Relaxed structures from a DFT study of SiFN(CH3)2 adsorbed on Ni/Si-terminated NiSi(111)

They can include metastable forms and reference structures, such as a clean host or a free molecule. Learned potentials proposed many of the starting structures, and made any amorphous part.

A slab (C2FH6NNi42Si49), relaxed in rev-vdW-DF2 with the first 51 atoms held:
101
Lattice="12.2077 0 0 -3.6401 9.4845 0 0 0 25" pbc="T T F"
Si 10.925 0.632 6
Si 5.643 3.794 6
Si 0.36 6.955 6
Ni 10.224 2.833 6.214
Ni 4.942 5.995 6.214
Ni -0.341 9.156 6.214
Si 5.426 0.475 6.349
Si 0.144 3.637 6.349
Si 7.069 6.798 6.349
Si 1.746 1.488 6.425
Si 8.671 4.65 6.425
Si 3.389 7.811 6.425
Ni 3.874 2.291 6.56
Ni -1.409 5.453 6.56
Ni 5.516 8.614 6.56
Si 8.455 1.331 6.774
Si 3.172 4.492 6.774
Si -2.11 7.654 6.774
Ni 6.365 2.25 7.511
Ni 1.083 5.412 7.511
Ni 8.008 8.573 7.511
Ni -0.119 1.743 7.78
Ni 6.806 4.905 7.78
Ni 1.523 8.066 7.78
Si 9.998 2.662 8.517
Si 4.716 5.824 8.517
Si -0.567 8.985 8.517
Ni 2.372 1.702 8.731
Ni 9.297 4.863 8.731
Ni 4.015 8.025 8.731
Si 6.102 0.357 8.942
Si 4.499 2.505 8.866
Si 0.82 3.518 8.942
Si -0.783 5.667 8.866
Si 7.745 6.68 8.942
Si 6.142 8.828 8.866
Ni 8.229 1.16 9.077
Ni 2.947 4.321 9.077
Ni -2.336 7.483 9.077
Si 0.603 0.2 9.291
Si 7.528 3.361 9.291
Si 2.246 6.522 9.291
Ni 10.721 1.119 10.028
Ni 5.438 4.28 10.028
Ni 0.156 7.441 10.028
Ni 4.236 0.612 10.296
Ni -1.046 3.773 10.296
Ni 5.879 6.934 10.296
Si 2.147 1.531 11.033
Si 9.072 4.692 11.033
Si 3.789 7.854 11.033
Ni 1.448 3.726 11.225
Ni 6.725 0.554 11.271
Ni 8.35 6.888 11.284
Si 8.857 1.36 11.39
Si 3.576 4.517 11.409
Si -1.709 7.651 11.416
Si 6.821 8.71 11.428
Si 5.168 2.379 11.469
Si -0.103 5.527 11.487
Ni 0.382 0.009 11.576
Ni 7.301 3.169 11.576
Ni 2.032 6.362 11.633
Si -0.31 2.23 11.78
Si 6.612 5.379 11.774
Si 1.327 8.564 11.819
Ni 9.779 3.144 12.53
Ni -0.813 9.449 12.514
Ni 4.482 6.29 12.581
Ni 3.289 2.583 12.827
Ni 4.949 8.92 12.802
Ni -1.995 5.753 12.86
Si 1.26 3.418 13.607
Ni 7.381 8.801 13.649
Si 6.631 0.409 13.689
Ni 5.726 2.518 13.73
Ni 0.403 5.651 13.728
Si 8.177 6.551 13.686
Si 0.943 0.014 13.927
Si 9.552 1.243 13.917
Si 7.875 3.221 13.929
Ni -0.471 1.836 13.969
Si 4.216 4.339 13.989
Ni 6.404 5.013 13.962
Si 2.551 6.156 14.032
Ni 1.062 8.152 13.985
Si -1.109 7.542 14.055
Si 4.167 0.887 14.202
Si 5.818 7.263 14.224
Si -1.102 4.034 14.27
Si 3.191 8.084 15.229
N 4.944 7.643 15.911
H 9.099 0.226 16.125
H 4.415 5.612 16.323
F 2.584 8.399 16.717
C 5.536 8.771 16.689
C 4.877 6.467 16.831
H 6.6 8.57 16.888
H 5.897 6.188 17.135
H 4.985 8.878 17.633
H 4.281 6.735 17.716

A slab (C2FH6NNi42Si49), relaxed in rev-vdW-DF2 with the first 51 atoms held:
101
Lattice="12.2077 0 0 -3.6401 9.4845 0 0 0 25" pbc="T T F"
Si 10.925 0.632 6
Si 5.643 3.794 6
Si 0.36 6.955 6
Ni 10.224 2.833 6.214
Ni 4.942 5.995 6.214
Ni -0.341 9.156 6.214
Si 5.426 0.475 6.349
Si 0.144 3.637 6.349
Si 7.069 6.798 6.349
Si 1.746 1.488 6.425
Si 8.671 4.65 6.425
Si 3.389 7.811 6.425
Ni 3.874 2.291 6.56
Ni -1.409 5.453 6.56
Ni 5.516 8.614 6.56
Si 8.455 1.331 6.774
Si 3.172 4.492 6.774
Si -2.11 7.654 6.774
Ni 6.365 2.25 7.511
Ni 1.083 5.412 7.511
Ni 8.008 8.573 7.511
Ni -0.119 1.743 7.78
Ni 6.806 4.905 7.78
Ni 1.523 8.066 7.78
Si 9.998 2.662 8.517
Si 4.716 5.824 8.517
Si -0.567 8.985 8.517
Ni 2.372 1.702 8.731
Ni 9.297 4.863 8.731
Ni 4.015 8.025 8.731
Si 6.102 0.357 8.942
Si 4.499 2.505 8.866
Si 0.82 3.518 8.942
Si -0.783 5.667 8.866
Si 7.745 6.68 8.942
Si 6.142 8.828 8.866
Ni 8.229 1.16 9.077
Ni 2.947 4.321 9.077
Ni -2.336 7.483 9.077
Si 0.603 0.2 9.291
Si 7.528 3.361 9.291
Si 2.246 6.522 9.291
Ni 10.721 1.119 10.028
Ni 5.438 4.28 10.028
Ni 0.156 7.441 10.028
Ni 4.236 0.612 10.296
Ni -1.046 3.773 10.296
Ni 5.879 6.934 10.296
Si 2.147 1.531 11.033
Si 9.072 4.692 11.033
Si 3.789 7.854 11.033
Ni 1.439 3.708 11.239
Ni 8.374 6.887 11.218
Ni 6.723 0.579 11.252
Si 8.868 1.352 11.418
Si 3.58 4.495 11.417
Si -1.708 7.671 11.428
Si 5.174 2.386 11.47
Si -0.113 5.528 11.452
Si 6.825 8.685 11.489
Ni 0.395 0.013 11.589
Ni 7.305 3.172 11.591
Ni 2.043 6.322 11.575
Si 1.363 8.543 11.716
Si -0.359 2.233 11.791
Si 6.633 5.399 11.793
Ni 4.525 6.289 12.521
Ni 9.738 3.156 12.558
Ni -0.817 9.429 12.611
Ni 4.945 8.931 12.847
Ni 3.283 2.588 12.853
Ni -1.986 5.782 12.866
Si 1.233 3.372 13.61
Si 8.219 6.657 13.63
Si 6.582 0.283 13.657
Ni 5.716 2.497 13.724
Ni 0.526 5.614 13.656
Ni 7.384 8.891 13.717
Si 0.88 0.413 13.919
Si 2.656 6.267 13.948
Ni 1.282 8.098 13.864
Ni -0.658 1.984 13.993
Si 7.843 3.223 13.957
Si 4.258 4.373 14.002
Ni 6.443 5.035 13.984
Si -0.878 7.4 14.012
Si 9.423 1.244 14.05
Si 4.211 0.868 14.184
Si 5.867 7.243 14.237
Si -1.114 4.16 14.267
Si -1.565 8.911 15.631
N 3.53 0.606 15.98
H 2.257 2.319 15.996
H 1.268 8.529 16.447
C 3.035 1.863 16.623
H 3.873 2.569 16.729
C 0.911 9.472 16.883
H 5.403 0.676 16.993
F -2.074 8.645 17.149
H 2.619 1.627 17.614
H 0.456 9.281 17.866

A slab (C2FH6NNi42Si49), relaxed in rev-vdW-DF2 with the first 51 atoms held:
101
Lattice="12.2077 0 0 -3.6401 9.4845 0 0 0 25" pbc="T T F"
Si 10.925 0.632 6
Si 5.643 3.794 6
Si 0.36 6.955 6
Ni 10.224 2.833 6.214
Ni 4.942 5.995 6.214
Ni -0.341 9.156 6.214
Si 5.426 0.475 6.349
Si 0.144 3.637 6.349
Si 7.069 6.798 6.349
Si 1.746 1.488 6.425
Si 8.671 4.65 6.425
Si 3.389 7.811 6.425
Ni 3.874 2.291 6.56
Ni -1.409 5.453 6.56
Ni 5.516 8.614 6.56
Si 8.455 1.331 6.774
Si 3.172 4.492 6.774
Si -2.11 7.654 6.774
Ni 6.365 2.25 7.511
Ni 1.083 5.412 7.511
Ni 8.008 8.573 7.511
Ni -0.119 1.743 7.78
Ni 6.806 4.905 7.78
Ni 1.523 8.066 7.78
Si 9.998 2.662 8.517
Si 4.716 5.824 8.517
Si -0.567 8.985 8.517
Ni 2.372 1.702 8.731
Ni 9.297 4.863 8.731
Ni 4.015 8.025 8.731
Si 6.102 0.357 8.942
Si 4.499 2.505 8.866
Si 0.82 3.518 8.942
Si -0.783 5.667 8.866
Si 7.745 6.68 8.942
Si 6.142 8.828 8.866
Ni 8.229 1.16 9.077
Ni 2.947 4.321 9.077
Ni -2.336 7.483 9.077
Si 0.603 0.2 9.291
Si 7.528 3.361 9.291
Si 2.246 6.522 9.291
Ni 10.721 1.119 10.028
Ni 5.438 4.28 10.028
Ni 0.156 7.441 10.028
Ni 4.236 0.612 10.296
Ni -1.046 3.773 10.296
Ni 5.879 6.934 10.296
Si 2.147 1.531 11.033
Si 9.072 4.692 11.033
Si 3.789 7.854 11.033
Ni 8.373 6.88 11.225
Ni 6.708 0.558 11.286
Si 8.861 1.313 11.424
Si 5.21 2.385 11.405
Ni 1.415 3.739 11.394
Si 3.577 4.511 11.375
Si -0.116 5.558 11.444
Si -1.707 7.668 11.416
Si 6.815 8.682 11.487
Ni 0.385 0.022 11.617
Ni 7.322 3.161 11.572
Ni 2.033 6.322 11.559
Si -0.309 2.215 11.816
Si 6.623 5.386 11.78
Si 1.323 8.531 11.781
Ni 9.759 3.115 12.517
Ni 4.491 6.288 12.553
Ni -0.812 9.442 12.578
Ni 3.338 2.544 12.708
Ni -1.968 5.732 12.85
Ni 4.921 8.899 12.859
Ni 5.748 2.454 13.644
Si 8.19 6.542 13.617
Si 6.522 0.227 13.681
Ni 0.51 5.697 13.684
Ni 7.331 8.761 13.715
Si 7.878 3.173 13.919
Si 4.303 4.335 13.886
Si 2.629 6.591 13.875
Ni -0.607 1.708 13.985
Si 1.855 3.892 13.953
Si -0.888 3.955 14.002
Ni 6.454 4.977 13.97
Si -1.08 7.51 13.993
Ni 1.075 8.228 13.983
Si -2.744 9.38 13.999
Si 9.433 1.179 14.079
Si 4.118 0.969 14.244
Si 5.825 7.177 14.29
Si 1.452 1.957 15.252
N 3.197 1.356 15.907
H 3.91 3.363 16.147
H -1.127 8.85 16.301
C 3.856 2.425 16.715
C 3.054 0.172 16.81
F 0.85 2.166 16.762
H 4.88 2.116 16.975
H 0.412 9.289 17.091
H 3.269 2.594 17.63
H 2.497 0.474 17.708

A slab (C2FH6NNi42Si49), relaxed in rev-vdW-DF2 with the first 51 atoms held:
101
Lattice="12.2077 0 0 -3.6401 9.4845 0 0 0 25" pbc="T T F"
Si 10.925 0.632 6
Si 5.643 3.794 6
Si 0.36 6.955 6
Ni 10.224 2.833 6.214
Ni 4.942 5.995 6.214
Ni -0.341 9.156 6.214
Si 5.426 0.475 6.349
Si 0.144 3.637 6.349
Si 7.069 6.798 6.349
Si 1.746 1.488 6.425
Si 8.671 4.65 6.425
Si 3.389 7.811 6.425
Ni 3.874 2.291 6.56
Ni -1.409 5.453 6.56
Ni 5.516 8.614 6.56
Si 8.455 1.331 6.774
Si 3.172 4.492 6.774
Si -2.11 7.654 6.774
Ni 6.365 2.25 7.511
Ni 1.083 5.412 7.511
Ni 8.008 8.573 7.511
Ni -0.119 1.743 7.78
Ni 6.806 4.905 7.78
Ni 1.523 8.066 7.78
Si 9.998 2.662 8.517
Si 4.716 5.824 8.517
Si -0.567 8.985 8.517
Ni 2.372 1.702 8.731
Ni 9.297 4.863 8.731
Ni 4.015 8.025 8.731
Si 6.102 0.357 8.942
Si 4.499 2.505 8.866
Si 0.82 3.518 8.942
Si -0.783 5.667 8.866
Si 7.745 6.68 8.942
Si 6.142 8.828 8.866
Ni 8.229 1.16 9.077
Ni 2.947 4.321 9.077
Ni -2.336 7.483 9.077
Si 0.603 0.2 9.291
Si 7.528 3.361 9.291
Si 2.246 6.522 9.291
Ni 10.721 1.119 10.028
Ni 5.438 4.28 10.028
Ni 0.156 7.441 10.028
Ni 4.236 0.612 10.296
Ni -1.046 3.773 10.296
Ni 5.879 6.934 10.296
Si 2.147 1.531 11.033
Si 9.072 4.692 11.033
Si 3.789 7.854 11.033
Ni 1.465 3.727 11.201
Ni 6.701 0.564 11.343
Ni 8.332 6.887 11.306
Si 8.857 1.353 11.435
Si 3.6 4.526 11.427
Si -1.713 7.639 11.416
Si 6.84 8.72 11.367
Si 5.165 2.382 11.476
Ni 7.309 3.151 11.541
Si -0.115 5.518 11.507
Ni 0.414 0.014 11.569
Ni 2.022 6.317 11.56
Si -0.287 2.242 11.774
Si 6.58 5.357 11.812
Si 1.309 8.517 11.793
Ni -0.78 9.445 12.513
Ni 9.745 3.123 12.639
Ni 4.445 6.316 12.64
Ni 4.978 8.904 12.715
Ni 3.293 2.608 12.846
Ni -2.015 5.743 12.869
Ni 7.456 8.785 13.546
Si 1.296 3.51 13.599
Ni 5.768 2.514 13.694
Ni 0.394 5.69 13.749
Si 8.153 6.537 13.691
Si 6.504 0.176 13.768
Si 7.827 3.475 13.847
Si 0.99 0.005 13.939
Si 2.503 6.402 13.907
Si 9.72 1.158 13.963
Ni -0.365 1.854 13.963
Si 4.173 4.373 14.035
Ni 6.308 5.126 14.039
Si -1.105 7.545 14.031
Ni 1.072 8.18 13.992
Si 4.167 0.918 14.226
Si -1.068 4.034 14.306
Si 5.794 7.385 14.258
Si 8.12 0.361 15.42
N 5.238 8.154 15.958
H 3.296 7.294 16.185
H 7.183 8.97 16.305
C 4.247 7.348 16.733
C 6.432 8.373 16.839
F 7.777 0.926 16.909
H 4.638 6.33 16.884
H 6.869 7.397 17.102
H 4.069 7.831 17.704
H 6.115 8.898 17.751

A slab (C2FH6NNi42Si49), relaxed in rev-vdW-DF2 with the first 51 atoms held:
101
Lattice="12.2077 0 0 -3.6401 9.4845 0 0 0 25" pbc="T T F"
Si 10.925 0.632 6
Si 5.643 3.794 6
Si 0.36 6.955 6
Ni 10.224 2.833 6.214
Ni 4.942 5.995 6.214
Ni -0.341 9.156 6.214
Si 5.426 0.475 6.349
Si 0.144 3.637 6.349
Si 7.069 6.798 6.349
Si 1.746 1.488 6.425
Si 8.671 4.65 6.425
Si 3.389 7.811 6.425
Ni 3.874 2.291 6.56
Ni -1.409 5.453 6.56
Ni 5.516 8.614 6.56
Si 8.455 1.331 6.774
Si 3.172 4.492 6.774
Si -2.11 7.654 6.774
Ni 6.365 2.25 7.511
Ni 1.083 5.412 7.511
Ni 8.008 8.573 7.511
Ni -0.119 1.743 7.78
Ni 6.806 4.905 7.78
Ni 1.523 8.066 7.78
Si 9.998 2.662 8.517
Si 4.716 5.824 8.517
Si -0.567 8.985 8.517
Ni 2.372 1.702 8.731
Ni 9.297 4.863 8.731
Ni 4.015 8.025 8.731
Si 6.102 0.357 8.942
Si 4.499 2.505 8.866
Si 0.82 3.518 8.942
Si -0.783 5.667 8.866
Si 7.745 6.68 8.942
Si 6.142 8.828 8.866
Ni 8.229 1.16 9.077
Ni 2.947 4.321 9.077
Ni -2.336 7.483 9.077
Si 0.603 0.2 9.291
Si 7.528 3.361 9.291
Si 2.246 6.522 9.291
Ni 10.721 1.119 10.028
Ni 5.438 4.28 10.028
Ni 0.156 7.441 10.028
Ni 4.236 0.612 10.296
Ni -1.046 3.773 10.296
Ni 5.879 6.934 10.296
Si 2.147 1.531 11.033
Si 9.072 4.692 11.033
Si 3.789 7.854 11.033
Ni 6.733 0.569 11.232
Ni 1.434 3.724 11.245
Ni 8.371 6.883 11.233
Si 8.859 1.364 11.405
Si 3.576 4.497 11.412
Si -1.7 7.674 11.416
Si 6.813 8.694 11.436
Si 5.185 2.368 11.499
Si -0.103 5.546 11.464
Ni 0.396 0.015 11.577
Ni 7.317 3.174 11.565
Ni 2.028 6.332 11.595
Si -0.337 2.232 11.782
Si 6.593 5.384 11.768
Si 1.341 8.555 11.788
Ni 4.477 6.291 12.54
Ni -0.764 9.459 12.535
Ni 9.708 3.132 12.643
Ni -1.985 5.775 12.835
Ni 3.311 2.6 12.863
Ni 4.945 8.907 12.853
Si 6.594 0.324 13.623
Si 1.296 3.451 13.644
Si 8.181 6.531 13.602
Ni 7.422 8.767 13.633
Ni 5.781 2.544 13.744
Ni 0.46 5.681 13.715
Si 9.579 1.118 13.945
Ni 6.356 5.055 13.945
Ni -0.391 1.759 13.956
Si 4.192 4.394 14.039
Si 2.595 6.365 13.958
Si -1.013 7.542 14.015
Ni 1.185 8.19 13.98
Si -2.655 9.402 13.952
Si 7.877 3.392 14.093
Si 4.239 0.91 14.244
Si -1.048 4.094 14.209
Si 5.841 7.242 14.242
Si 10.187 2.586 15.701
N 8.506 3.354 16.002
H 9.229 5.355 16.097
H 7.602 1.458 16.37
C 8.574 4.684 16.668
H 7.565 5.122 16.713
C 7.624 2.463 16.811
H 6.602 2.871 16.815
F 10.638 2.239 17.221
H 8.973 4.561 17.687
H 8.011 2.405 17.839
